Relaxed structures from a DFT study of the reaction H* + H* → H2(g) (recombinative desorption) at two neighbouring top atoms (N-H and N-H) on H-covered AlN(000-1)

They can include metastable forms and reference structures, such as a clean host or a free molecule. Learned potentials proposed many of the starting structures, and made any amorphous part.

A slab (Al48H27N51, net moment 2 μB), relaxed in r2SCAN+rVV10 with the first 45 atoms held:
126
Lattice="10.7519 0 0 -5.3759 9.3114 0 0 0 25" pbc="T T F"
H 0.842 0.057 6
H 2.317 0.795 6
H 7.594 2.252 6
H 6.218 3.161 6
H 7.692 3.899 6
H 2.218 5.356 6
H 0.842 6.265 6
H 2.317 7.003 6
H -3.158 8.459 6
N 1.792 0 6.337
N 7.168 3.104 6.337
N 1.792 6.208 6.337
H 7.168 0 6.707
H -0.896 1.552 6.707
H 4.48 1.552 6.707
H 1.792 3.104 6.707
H -0.896 4.656 6.707
H 4.48 4.656 6.707
H -3.584 6.208 6.707
H -0.896 7.76 6.707
H 4.48 7.76 6.707
Al 1.792 0 8.287
Al 7.168 0 8.287
Al -0.896 1.552 8.287
Al 4.48 1.552 8.287
Al 1.792 3.104 8.287
Al 7.168 3.104 8.287
Al -0.896 4.656 8.287
Al 4.48 4.656 8.287
Al -3.584 6.208 8.287
Al 1.792 6.208 8.287
Al -0.896 7.76 8.287
Al 4.48 7.76 8.287
N 3.584 0 8.875
N 8.96 0 8.875
N 0.896 1.552 8.875
N 6.272 1.552 8.875
N -1.792 3.104 8.875
N 3.584 3.104 8.875
N 0.896 4.656 8.875
N 6.272 4.656 8.875
N -1.792 6.208 8.875
N 3.584 6.208 8.875
N -4.48 7.76 8.875
N 0.896 7.76 8.875
Al -1.793 6.209 10.748
Al 3.579 -0.001 10.762
Al 8.96 0.001 10.751
Al 0.898 1.549 10.768
Al 6.275 1.557 10.762
Al 3.583 3.104 10.75
Al 8.954 3.102 10.765
Al 0.9 4.66 10.765
Al 6.276 4.651 10.762
Al 3.578 6.208 10.762
Al -4.477 7.763 10.762
Al 0.898 7.754 10.762
N 7.166 0 11.366
N 4.481 1.551 11.367
N 9.854 1.551 11.375
N 1.793 3.105 11.375
N 7.166 3.104 11.393
N -0.897 4.658 11.367
N 4.481 4.657 11.366
N -3.583 6.208 11.37
N 1.793 6.209 11.392
N -0.896 7.759 11.37
N 4.481 7.758 11.367
N -3.583 9.31 11.391
Al 4.489 1.538 13.243
Al -0.895 4.653 13.242
Al 4.489 4.67 13.241
Al 7.158 6.208 13.247
Al 4.487 7.745 13.243
Al -0.891 7.768 13.247
Al 1.775 9.31 13.241
Al -0.898 1.559 13.259
Al 1.787 3.109 13.259
Al 7.161 3.105 13.291
Al 1.795 6.214 13.29
Al -3.578 9.301 13.288
N 3.602 0 13.876
N 6.265 1.537 13.876
N 0.893 1.557 13.854
N -1.782 3.114 13.864
N 3.601 3.105 13.859
N 0.882 4.652 13.863
N 6.264 4.672 13.875
N -1.794 6.211 13.877
N 3.6 6.206 13.876
N 6.263 7.744 13.875
N 0.886 7.774 13.876
N 3.575 9.297 13.859
Al 3.609 3.105 15.725
Al -1.797 6.215 15.737
Al 3.57 9.29 15.725
Al 3.522 0.003 15.77
Al 0.938 1.479 15.772
Al 6.311 1.609 15.77
Al 8.887 3.122 15.769
Al 6.304 4.604 15.77
Al 0.916 4.728 15.768
Al 3.515 6.202 15.77
Al 0.924 7.706 15.77
Al -4.452 7.815 15.77
N 9.852 1.553 16.128
N 1.793 3.108 16.128
N 4.486 1.552 16.336
N 7.163 3.109 16.307
N -0.903 4.667 16.337
N 4.483 4.659 16.338
N 1.789 6.214 16.307
N 7.165 6.21 16.336
N -0.897 7.763 16.336
N 4.477 7.753 16.336
N -3.578 9.301 16.311
N 1.787 9.31 16.338
H 7.187 0 17.36
H 4.472 1.571 17.358
H 4.47 4.638 17.36
H -0.901 4.664 17.358
H -3.572 6.21 17.358
H -0.905 7.75 17.358
H 4.467 7.776 17.357
H 0.605 3.174 18.874
H 0.001 2.774 19.04

A slab (Al48H25N51), relaxed in r2SCAN+rVV10 with the first 45 atoms held:
124
Lattice="10.7519 0 0 -5.3759 9.3114 0 0 0 25" pbc="T T F"
H 0.842 0.057 6
H 2.317 0.795 6
H 7.594 2.252 6
H 6.218 3.161 6
H 7.692 3.899 6
H 2.218 5.356 6
H 0.842 6.265 6
H 2.317 7.003 6
H -3.158 8.459 6
N 1.792 0 6.337
N 7.168 3.104 6.337
N 1.792 6.208 6.337
H 7.168 0 6.707
H -0.896 1.552 6.707
H 4.48 1.552 6.707
H 1.792 3.104 6.707
H -0.896 4.656 6.707
H 4.48 4.656 6.707
H -3.584 6.208 6.707
H -0.896 7.76 6.707
H 4.48 7.76 6.707
Al 1.792 0 8.287
Al 7.168 0 8.287
Al -0.896 1.552 8.287
Al 4.48 1.552 8.287
Al 1.792 3.104 8.287
Al 7.168 3.104 8.287
Al -0.896 4.656 8.287
Al 4.48 4.656 8.287
Al -3.584 6.208 8.287
Al 1.792 6.208 8.287
Al -0.896 7.76 8.287
Al 4.48 7.76 8.287
N 3.584 0 8.875
N 8.96 0 8.875
N 0.896 1.552 8.875
N 6.272 1.552 8.875
N -1.792 3.104 8.875
N 3.584 3.104 8.875
N 0.896 4.656 8.875
N 6.272 4.656 8.875
N -1.792 6.208 8.875
N 3.584 6.208 8.875
N -4.48 7.76 8.875
N 0.896 7.76 8.875
Al -1.792 6.208 10.746
Al 3.58 -0.001 10.766
Al 8.961 0.002 10.759
Al 0.897 1.551 10.78
Al 6.276 1.557 10.762
Al 3.582 3.103 10.759
Al 8.955 3.102 10.775
Al 0.9 4.66 10.774
Al 6.276 4.65 10.761
Al 3.578 6.206 10.762
Al -4.478 7.762 10.766
Al 0.899 7.754 10.761
N 4.482 1.549 11.357
N -0.896 1.55 11.384
N 1.794 3.103 11.384
N 7.164 3.104 11.384
N -0.899 4.661 11.354
N 4.483 4.658 11.358
N -3.582 6.207 11.361
N 1.794 6.211 11.383
N -0.896 7.758 11.361
N 4.481 7.756 11.357
N -3.583 9.309 11.39
N 1.789 9.31 11.358
Al 4.492 1.547 13.236
Al -0.897 4.657 13.233
Al 4.489 4.662 13.236
Al 7.163 6.205 13.238
Al 4.478 7.747 13.236
Al -0.891 7.763 13.238
Al 1.782 9.307 13.236
Al 9.84 1.555 13.3
Al 1.797 3.119 13.3
Al 7.166 3.107 13.286
Al 1.79 6.211 13.285
Al -3.575 9.296 13.302
N 0.898 1.55 13.826
N -1.789 3.129 13.839
N 3.618 3.104 13.845
N 0.873 4.666 13.839
N 3.566 9.282 13.846
N 6.27 1.535 13.859
N 6.265 4.674 13.861
N -1.797 6.216 13.867
N 3.6 6.201 13.859
N 6.259 7.736 13.854
N 0.883 7.775 13.861
N -1.766 9.31 13.855
Al 3.541 0.007 15.742
Al 8.975 0.023 15.731
Al 3.555 3.101 15.73
Al -1.789 6.2 15.73
Al -4.466 7.799 15.742
Al 6.304 1.591 15.752
Al 8.935 3.074 15.758
Al 6.295 4.612 15.752
Al 0.932 4.662 15.758
Al 3.533 6.199 15.751
Al 0.921 7.717 15.752
Al 0.901 1.542 15.89
N 9.847 1.546 16.172
N 1.799 3.108 16.171
N 7.171 3.105 16.237
N 1.787 6.205 16.236
N -3.577 9.297 16.222
N 4.489 1.549 16.318
N -0.899 4.659 16.318
N 4.485 4.654 16.322
N 7.166 6.209 16.325
N 4.476 7.749 16.318
N -0.898 7.762 16.325
N 1.789 9.305 16.323
H 7.198 0.01 17.344
H 4.463 1.569 17.34
H -0.883 4.631 17.34
H 4.454 4.634 17.344
H -3.579 6.21 17.347
H -0.902 7.755 17.347
H 4.472 7.781 17.34

A slab (Al48H25N51, net moment 2 μB), relaxed in r2SCAN+rVV10 with the first 45 atoms held:
124
Lattice="10.7519 0 0 -5.3759 9.3114 0 0 0 25" pbc="T T F"
H 0.842 0.057 6
H 2.317 0.795 6
H 7.594 2.252 6
H 6.218 3.161 6
H 7.692 3.899 6
H 2.218 5.356 6
H 0.842 6.265 6
H 2.317 7.003 6
H -3.158 8.459 6
N 1.792 0 6.337
N 7.168 3.104 6.337
N 1.792 6.208 6.337
H 7.168 0 6.707
H -0.896 1.552 6.707
H 4.48 1.552 6.707
H 1.792 3.104 6.707
H -0.896 4.656 6.707
H 4.48 4.656 6.707
H -3.584 6.208 6.707
H -0.896 7.76 6.707
H 4.48 7.76 6.707
Al 1.792 0 8.287
Al 7.168 0 8.287
Al -0.896 1.552 8.287
Al 4.48 1.552 8.287
Al 1.792 3.104 8.287
Al 7.168 3.104 8.287
Al -0.896 4.656 8.287
Al 4.48 4.656 8.287
Al -3.584 6.208 8.287
Al 1.792 6.208 8.287
Al -0.896 7.76 8.287
Al 4.48 7.76 8.287
N 3.584 0 8.875
N 8.96 0 8.875
N 0.896 1.552 8.875
N 6.272 1.552 8.875
N -1.792 3.104 8.875
N 3.584 3.104 8.875
N 0.896 4.656 8.875
N 6.272 4.656 8.875
N -1.792 6.208 8.875
N 3.584 6.208 8.875
N -4.48 7.76 8.875
N 0.896 7.76 8.875
Al -1.793 6.209 10.748
Al 3.579 -0.001 10.762
Al 8.96 0.001 10.75
Al 0.898 1.549 10.768
Al 6.275 1.557 10.762
Al 3.583 3.104 10.751
Al 8.954 3.103 10.765
Al 0.9 4.66 10.765
Al 6.276 4.651 10.762
Al 3.578 6.208 10.762
Al -4.477 7.763 10.762
Al 0.898 7.754 10.762
N 7.166 0 11.367
N 4.481 1.551 11.368
N 9.854 1.551 11.375
N 1.793 3.105 11.376
N 7.166 3.104 11.393
N -0.897 4.658 11.367
N 4.481 4.657 11.367
N -3.583 6.208 11.37
N 1.793 6.209 11.393
N -0.896 7.759 11.371
N 4.481 7.758 11.368
N -3.583 9.31 11.391
Al 4.489 1.538 13.243
Al -0.894 4.653 13.242
Al 4.49 4.67 13.242
Al 7.158 6.207 13.247
Al 4.487 7.745 13.243
Al -0.891 7.768 13.247
Al 1.775 9.31 13.241
Al -0.898 1.559 13.258
Al 1.787 3.109 13.259
Al 7.161 3.104 13.292
Al 1.795 6.213 13.291
Al -3.578 9.301 13.288
N 3.602 -0.001 13.876
N 6.265 1.536 13.876
N 0.893 1.556 13.855
N -1.782 3.113 13.864
N 3.6 3.105 13.859
N 0.883 4.651 13.864
N 6.264 4.672 13.876
N -1.793 6.21 13.877
N 3.601 6.206 13.876
N 6.264 7.744 13.876
N 0.886 7.774 13.876
N 3.575 9.298 13.859
Al 3.609 3.105 15.726
Al -1.796 6.214 15.738
Al 3.57 9.29 15.725
Al 3.523 0.003 15.771
Al 0.939 1.477 15.773
Al 6.311 1.608 15.77
Al 8.886 3.122 15.769
Al 6.304 4.604 15.77
Al 0.917 4.728 15.769
Al 3.516 6.202 15.77
Al 0.925 7.706 15.77
Al -4.452 7.814 15.77
N 9.853 1.553 16.13
N 1.793 3.106 16.131
N 4.487 1.551 16.336
N 7.163 3.109 16.307
N -0.902 4.666 16.339
N 4.483 4.659 16.338
N 1.79 6.214 16.307
N 7.165 6.209 16.337
N -0.896 7.763 16.337
N 4.477 7.753 16.336
N -3.577 9.299 16.312
N 1.788 9.31 16.338
H 7.188 0.001 17.36
H 4.473 1.57 17.358
H 4.47 4.639 17.36
H -0.903 4.667 17.361
H -3.572 6.21 17.359
H -0.903 7.75 17.359
H 4.467 7.775 17.358
